Relaxed surfaces of Ge7Pd7Mg5Li17Te4 (R3m)

Miller indices refer to the conventional cell with roughly a = 4.4 Å, c = 241.4 Å. A slab's termination, or an adsorbate's site, needn't be the most stable one. Unless it was free, the lattice is the bulk crystal's, which may come from another functional.

A (0001) slab (14 Ge, 34 Li, 10 Mg, 14 Pd and 8 Te atoms), relaxed in r2SCAN+rVV10 with the first 72 atoms held:
80
Lattice="4.3809 0 0 -2.1905 3.794 0 0 0 92.8037" pbc="T T F"
Te 2.19 1.265 11.961
Li 0 0 12.981
Li 2.19 1.265 14.791
Te 0 0 15.777
Li 0 2.529 16.796
Li 0 0 18.606
Te 0 2.529 19.592
Li 2.19 1.265 20.608
Li 0 2.529 22.424
Te 2.19 1.265 23.4
Li 0 0 24.474
Li 2.19 1.265 26.137
Ge 0 0 27.295
Pd 0 2.529 27.92
Mg 2.19 1.265 28.868
Li 0 0 29.9
Ge 0 2.529 30.701
Pd 2.19 1.265 31.568
Mg 0 0 32.521
Li 0 2.529 33.538
Ge 2.19 1.265 34.24
Pd 0 0 35.145
Li 0 2.529 36.075
Li 2.19 1.265 36.781
Ge 0 0 37.744
Pd 0 2.529 38.681
Mg 2.19 1.265 39.503
Li 0 0 40.422
Ge 0 2.529 41.319
Pd 2.19 1.265 42.207
Mg 0 0 43.092
Li 0 2.529 43.989
Ge 2.19 1.265 44.899
Pd 0 0 45.765
Mg 0 2.529 46.656
Li 2.19 1.265 47.665
Ge 0 0 48.439
Pd 0 2.529 49.295
Li 2.19 1.265 50.23
Li 0 0 50.973
Ge 0 2.529 51.892
Pd 2.19 1.265 52.845
Mg 0 0 53.67
Li 0 2.529 54.579
Ge 2.19 1.265 55.479
Pd 0 0 56.362
Mg 0 2.529 57.258
Li 2.19 1.265 58.15
Ge 0 0 59.055
Pd 0 2.529 59.935
Mg 2.19 1.265 60.822
Li 0 0 61.811
Ge 0 2.529 62.596
Pd 2.19 1.265 63.463
Li 0 0 64.359
Li 0 2.529 65.132
Ge 2.19 1.265 66.068
Pd 0 0 66.972
Mg 0 2.529 67.839
Li 2.19 1.265 68.747
Ge 0 0 69.621
Pd 0 2.529 70.536
Mg 2.19 1.265 71.416
Li 0 0 72.373
Ge 0 2.529 73.208
Pd 2.19 1.265 74.001
Li 0 0 74.845
Li 0 2.529 75.814
Te 2.19 1.265 76.941
Li 0 0 78.03
Li 2.19 1.265 79.813
Te 0 0 80.809
Li 0 0 7.323
Te 0 2.529 8.112
Li 2.19 1.265 9.166
Li 0 2.529 10.944
Li 0 2.529 81.833
Li 0 0 83.61
Te 0 2.529 84.661
Li 2.19 1.265 85.455
